Relaxed crystal structures

TiO2 (C2/m), relaxed in r2SCAN+U:
{"group": "C2/m", "cell": {"a": 14.742, "b": 3.74, "c": 10.885, "beta": 134.98}, "sites": [["Ti", "4i", 0.62, 0, 0.433], ["Ti", "4i", 0.0955, 0, 0.1875], ["Ti", "4i", 0.277, 0, 0.1382], ["O", "4i", 0.5933, 0, 0.226], ["O", "4i", 0.1547, 0, 0.4235], ["O", "4i", 0.4575, 0, 0.3183], ["O", "4i", 0.2809, 0, 0.324], ["O", "4i", 0.9109, 0, -0.0071], ["O", "4i", 0.7644, 0, 0.085]]}

TiO2 (C2/m), relaxed in r2SCAN+U:
{"group": "C2/m", "cell": {"a": 14.763, "b": 3.753, "c": 11.23, "beta": 115.38}, "sites": [["Ti", "4i", 0.6412, 0, 0.4489], ["Ti", "4i", 0.1808, 0, 0.2593], ["Ti", "4i", 0.378, 0, 0.2315], ["Ti", "4i", 0.9058, 0, 0.0312], ["O", "4i", 0.6702, 0, 0.2915], ["O", "4i", 0.1771, 0, 0.4414], ["O", "4i", 0.5098, 0, 0.3637], ["O", "4i", 0.3294, 0, 0.3671], ["O", "4i", 0.0524, 0, 0.1163], ["O", "4i", 0.8794, 0, 0.1925], ["O", "4i", 0.3997, 0, 0.0652], ["O", "4i", 0.2232, 0, 0.1222]]}

TiO2 (C2/m), relaxed in r2SCAN:
{"group": "C2/m", "cell": {"a": 14.765, "b": 3.751, "c": 12.721, "beta": 98.8}, "sites": [["Ti", "4i", 0.6518, 0, 0.4582], ["Ti", "4i", 0.2342, 0, 0.3071], ["Ti", "4i", 0.4365, 0, 0.2831], ["Ti", "4i", 0.0089, 0, 0.1217], ["Ti", "4i", 0.2085, 0, 0.0741], ["O", "4i", 0.7162, 0, 0.3319], ["O", "4i", 0.1894, 0, 0.4529], ["O", "4i", 0.5394, 0, 0.3896], ["O", "4i", 0.3589, 0, 0.3935], ["O", "4i", 0.1361, 0, 0.1917], ["O", "4i", 0.9462, 0, 0.2515], ["O", "4i", 0.4957, 0, 0.1497], ["O", "4i", 0.306, 0, 0.1966], ["O", "4i", 0.9171, 0, -0.0007], ["O", "4i", 0.7235, 0, 0.0494]]}

TiO2 (C2/m), relaxed in r2SCAN:
{"group": "C2/m", "cell": {"a": 14.741, "b": 3.738, "c": 17.95, "beta": 97.26}, "sites": [["Ti", "4i", 0.6333, 0, 0.1863], ["Ti", "4i", 0.014, 0, 0.0805], ["Ti", "4i", 0.8038, 0, 0.06], ["Ti", "4i", 0.045, 0, 0.7556], ["Ti", "4i", 0.4267, 0, 0.6476], ["Ti", "4i", 0.2179, 0, 0.6317], ["Ti", "4i", 0.607, 0, 0.5173], ["O", "4i", 0.5383, 0, 0.0971], ["O", "4i", 0.0936, 0, 0.1826], ["O", "4i", 0.7284, 0, 0.1369], ["O", "4i", 0.909, 0, 0.1398], ["O", "4i", 0.0851, 0, -0.0026], ["O", "4i", 0.2858, 0, 0.037], ["O", "4i", 0.9503, 0, 0.6659], ["O", "4i", 0.5057, 0, 0.7512], ["O", "4i", 0.141, 0, 0.707], ["O", "4i", 0.3219, 0, 0.709], ["O", "4i", 0.4959, 0, 0.5664], ["O", "4i", 0.7004, 0, 0.6094], ["O", "4i", 0.1272, 0, 0.5367], ["O", "4i", 0.3274, 0, 0.5696]]}

TiO2 (C2/m), relaxed in r2SCAN+U:
{"group": "C2/m", "cell": {"a": 14.752, "b": 3.748, "c": 17.988, "beta": 97.15}, "sites": [["Ti", "4i", 0.6334, 0, 0.1864], ["Ti", "4i", 0.0141, 0, 0.0807], ["Ti", "4i", 0.8038, 0, 0.0597], ["Ti", "4i", 0.0453, 0, 0.7556], ["Ti", "4i", 0.4268, 0, 0.648], ["Ti", "4i", 0.218, 0, 0.6312], ["Ti", "4i", 0.6069, 0, 0.5174], ["O", "4i", 0.5388, 0, 0.0973], ["O", "4i", 0.0936, 0, 0.1825], ["O", "4i", 0.7286, 0, 0.1369], ["O", "4i", 0.9093, 0, 0.1397], ["O", "4i", 0.085, 0, -0.0029], ["O", "4i", 0.2855, 0, 0.0367], ["O", "4i", 0.9508, 0, 0.6661], ["O", "4i", 0.5058, 0, 0.7512], ["O", "4i", 0.1413, 0, 0.707], ["O", "4i", 0.3222, 0, 0.7089], ["O", "4i", 0.4957, 0, 0.5662], ["O", "4i", 0.7001, 0, 0.6092], ["O", "4i", 0.1274, 0, 0.5368], ["O", "4i", 0.3275, 0, 0.5699]]}
